Relaxed structures: Fm-3m KF(100) on P43212 SiO2(101)

6 cells of KF(100) on 1 of SiO2(101), with [011] along [010]; the film is strained by +2.0% and +0.8% in the plane and −0.2% along its normal. The learned potential PET-MAD placed the film on the substrate, for up to three pairs of terminations. DFT then relaxed up to 6 Å on each side of the interface, with the rest of the substrate held and the rest of the film rigid, and the same atoms of each slab alone.

The interface (42 F, 42 K, 96 O and 48 Si atoms), relaxed in r2SCAN+rVV10:
228
Lattice="7.5179 0 0 0 11.4189 0 0 0 53.76" pbc="T T F"
O 4.802 4.947 6.882
O 7.365 4.932 7.414
O 0.718 2.554 7.754
Si 3.977 3.88 7.838
O 4.079 2.35 7.903
O 2.491 4.572 7.873
Si 5.935 5.518 7.859
O 2.805 8.745 7.861
Si 1.001 4.132 8.177
O 6.124 7.071 8.166
Si 0.653 1.101 8.321
O 6.759 0.431 8.377
O 1.96 0.378 8.718
O 5.064 4.58 9.2
Si 2.395 8.376 9.315
O 6.465 9.445 9.342
Si 6.85 7.88 9.416
O 0.909 7.635 9.501
O 4.428 11.128 9.463
Si 6.002 10.952 9.563
O 0.717 4.33 9.721
Si 2.891 11.152 9.941
O 3.453 7.432 10.175
O 2.282 9.733 10.308
O 6.136 7.187 10.692
O 6.557 0.234 10.922
Si 4.949 4.213 10.888
O 2.696 0.737 11.178
O 3.926 3.03 11.238
Si 4.599 7.084 11.227
Si 0.458 4.167 11.286
O 6.406 3.813 11.416
O 4.383 5.519 11.615
O 1.307 2.899 11.777
Si 2.738 2.153 11.935
O 0.865 5.542 11.981
Si 6.617 11.34 12.524
O 4.639 7.941 12.562
O 0.436 10.481 12.775
O 5.306 10.478 12.886
O 0.942 7.956 13.152
O 2.869 9.746 13.335
O 6.638 1.254 13.417
Si 0.9 6.368 13.368
Si 4.401 9.269 13.435
O 2.817 1.837 13.511
Si 1.319 9.447 13.624
O 2.212 5.895 14.173
O 7.082 6.005 14.186
O 6.494 3.496 14.694
Si 6.876 1.942 14.85
O 4.649 5.352 14.839
O 4.783 8.908 14.954
Si 2.44 2.106 15.051
Si 6.199 5.026 15.098
O 1.024 9.643 15.195
O 0.89 1.78 15.31
Si 3.117 5.19 15.299
O 2.735 3.636 15.455
O 3.323 1.127 15.963
O 5.971 1.237 15.975
Si 5.078 9.104 16.525
O 6.575 5.295 16.638
O 2.878 5.878 16.731
Si 0.642 9.282 16.713
Si 4.659 0.764 16.781
O 6.628 8.805 16.814
O 4.701 10.595 16.997
O 1.547 8.072 17.263
O 4.195 8.07 17.374
Si 2.858 7.211 17.625
O 0.88 10.61 17.586
O 4.639 1.471 18.221
Si 6.617 4.87 18.183
O 0.436 4.011 18.434
O 5.306 4.009 18.545
O 0.942 1.486 18.811
O 2.869 3.277 18.994
Si 0.9 11.318 19.027
Si 4.401 2.8 19.094
O 6.638 6.204 19.076
O 2.817 6.786 19.169
Si 1.319 2.977 19.282
O 2.212 10.845 19.832
O 7.082 10.955 19.844
O 6.494 8.445 20.352
Si 6.876 6.892 20.509
O 4.649 10.302 20.498
O 4.783 2.438 20.613
Si 2.44 7.055 20.71
Si 6.199 9.976 20.756
O 1.024 3.174 20.854
O 0.89 6.729 20.968
Si 3.117 10.139 20.957
O 2.735 8.586 21.114
O 3.323 6.076 21.622
O 5.971 6.186 21.634
Si 5.078 2.635 22.184
O 6.575 10.245 22.297
Si 0.642 2.812 22.372
Si 4.659 5.713 22.439
O 2.878 10.827 22.39
O 6.628 2.335 22.472
O 4.701 4.125 22.655
O 1.547 1.603 22.922
O 4.195 1.601 23.032
O 0.88 4.141 23.245
Si 2.858 0.742 23.283
Si 6.676 9.591 23.736
O 0.143 8.305 23.765
O 4.665 6.482 23.907
O 5.148 9.118 24.056
O 2.704 8.178 24.376
Si 4.258 7.894 24.565
O 7.168 10.766 24.688
O 2.749 0.235 24.806
Si 0.968 4.478 24.836
O 1.193 6.082 24.843
Si 1.214 7.679 24.818
O 2.272 3.717 25.44
O 7.172 4.048 25.625
O 6.387 1.562 25.906
Si 6.975 0.102 26.101
O 4.745 3.551 26.246
O 4.585 8.075 26.256
O 0.9 8.293 26.261
Si 2.461 0.273 26.389
Si 6.289 3.071 26.634
Si 3.239 3.214 26.639
O 0.915 0.107 26.796
O 5.918 10.547 26.899
O 3.047 1.642 26.979
O 3.264 10.417 27.033
Si 4.641 9.671 27.197
O 6.649 6.888 27.539
Si 5.155 7.305 27.742
O 1.607 6.343 27.84
Si 0.609 7.667 27.756
O 2.795 3.967 28.022
O 6.637 3.068 28.144
O 4.211 6.143 28.24
Si 2.751 5.487 28.501
O 4.844 8.727 28.496
O 0.672 8.662 28.916
F 2.598 5.417 30.092
K 0.636 2.886 30.374
K 4.881 2.955 30.543
K 0.829 10.587 30.798
F 2.756 1.337 30.851
F 6.49 1.07 31.037
F 6.445 5.125 31.025
K 0.667 7.21 31.148
K 4.538 10.736 31.085
K 4.705 7.089 31.219
F 2.795 8.744 31.236
F 6.343 8.933 31.329
K 2.7 1.285 33.527
F 4.58 3.184 33.516
K 6.508 1.259 33.616
F 0.869 3.183 33.601
K 6.495 4.995 33.629
F 0.863 10.768 33.638
K 2.712 5.011 33.744
F 0.867 6.923 33.691
F 4.575 6.899 33.714
K 2.718 8.9 33.745
F 4.581 10.805 33.694
K 6.485 8.932 33.792
F 2.723 1.253 36.306
F 6.482 1.253 36.306
K 0.844 3.156 36.306
K 4.603 3.156 36.306
F 2.723 5.059 36.306
F 6.482 5.059 36.306
K 0.844 6.963 36.306
K 4.603 6.963 36.306
F 2.723 8.866 36.306
F 6.482 8.866 36.306
K 0.844 10.769 36.306
K 4.603 10.769 36.306
K 2.723 1.253 38.937
K 6.482 1.253 38.937
F 0.844 3.156 38.937
F 4.603 3.156 38.937
K 2.723 5.059 38.937
K 6.482 5.059 38.937
F 0.844 6.963 38.937
F 4.603 6.963 38.937
K 2.723 8.866 38.937
K 6.482 8.866 38.937
F 0.844 10.769 38.937
F 4.603 10.769 38.937
F 2.723 1.253 41.569
F 6.482 1.253 41.569
K 0.844 3.156 41.569
K 4.603 3.156 41.569
F 2.723 5.059 41.569
F 6.482 5.059 41.569
K 0.844 6.963 41.569
K 4.603 6.963 41.569
F 2.723 8.866 41.569
F 6.482 8.866 41.569
K 0.844 10.769 41.569
K 4.603 10.769 41.569
K 2.733 1.261 44.203
K 6.492 1.261 44.203
F 0.845 3.16 44.215
F 4.604 3.16 44.215
K 2.733 5.067 44.203
K 6.492 5.067 44.203
F 0.845 6.966 44.215
F 4.604 6.966 44.215
K 2.733 8.873 44.203
K 6.492 8.873 44.203
F 0.845 10.772 44.215
F 4.604 10.772 44.215
F 2.723 1.251 46.816
F 6.482 1.251 46.816
K 0.844 3.156 46.837
K 4.603 3.156 46.837
F 2.723 5.058 46.816
F 6.482 5.058 46.816
K 0.844 6.962 46.837
K 4.603 6.962 46.837
F 2.723 8.864 46.816
F 6.482 8.864 46.816
K 0.844 10.768 46.837
K 4.603 10.768 46.837

The strained slab of Fm-3m KF(100) alone (42 F and 42 K atoms), relaxed in r2SCAN+rVV10:
84
Lattice="7.5179 0 0 0 11.4189 0 0 0 28.8" pbc="T T F"
F 2.733 1.263 6.519
F 6.492 1.263 6.519
K 0.854 3.166 6.501
K 4.612 3.166 6.501
F 2.733 5.069 6.519
F 6.492 5.069 6.519
K 0.854 6.973 6.501
K 4.612 6.973 6.501
F 2.733 8.876 6.519
F 6.492 8.876 6.519
K 0.854 10.779 6.501
K 4.612 10.779 6.501
K 2.733 1.263 9.138
K 6.492 1.263 9.138
F 0.853 3.167 9.129
F 4.612 3.167 9.129
K 2.733 5.069 9.138
K 6.492 5.069 9.138
F 0.853 6.973 9.129
F 4.612 6.973 9.129
K 2.733 8.876 9.138
K 6.492 8.876 9.138
F 0.853 10.779 9.129
F 4.612 10.779 9.129
F 2.733 1.263 11.768
F 6.492 1.263 11.768
K 0.854 3.166 11.768
K 4.613 3.166 11.768
F 2.733 5.069 11.768
F 6.492 5.069 11.768
K 0.854 6.972 11.768
K 4.613 6.972 11.768
F 2.733 8.876 11.768
F 6.492 8.876 11.768
K 0.854 10.779 11.768
K 4.613 10.779 11.768
K 2.733 1.263 14.4
K 6.492 1.263 14.4
F 0.854 3.166 14.4
F 4.613 3.166 14.4
K 2.733 5.069 14.4
K 6.492 5.069 14.4
F 0.854 6.972 14.4
F 4.613 6.972 14.4
K 2.733 8.876 14.4
K 6.492 8.876 14.4
F 0.854 10.779 14.4
F 4.613 10.779 14.4
F 2.733 1.263 17.032
F 6.492 1.263 17.032
K 0.854 3.166 17.032
K 4.613 3.166 17.032
F 2.733 5.069 17.032
F 6.492 5.069 17.032
K 0.854 6.972 17.032
K 4.613 6.972 17.032
F 2.733 8.876 17.032
F 6.492 8.876 17.032
K 0.854 10.779 17.032
K 4.613 10.779 17.032
K 2.743 1.271 19.665
K 6.502 1.271 19.665
F 0.855 3.17 19.678
F 4.613 3.17 19.678
K 2.743 5.077 19.665
K 6.502 5.077 19.665
F 0.855 6.976 19.678
F 4.613 6.976 19.678
K 2.743 8.883 19.665
K 6.502 8.883 19.665
F 0.855 10.782 19.678
F 4.613 10.782 19.678
F 2.733 1.261 22.278
F 6.492 1.261 22.278
K 0.854 3.166 22.299
K 4.613 3.166 22.299
F 2.733 5.067 22.278
F 6.492 5.067 22.278
K 0.854 6.972 22.299
K 4.613 6.972 22.299
F 2.733 8.874 22.278
F 6.492 8.874 22.278
K 0.854 10.778 22.299
K 4.613 10.778 22.299
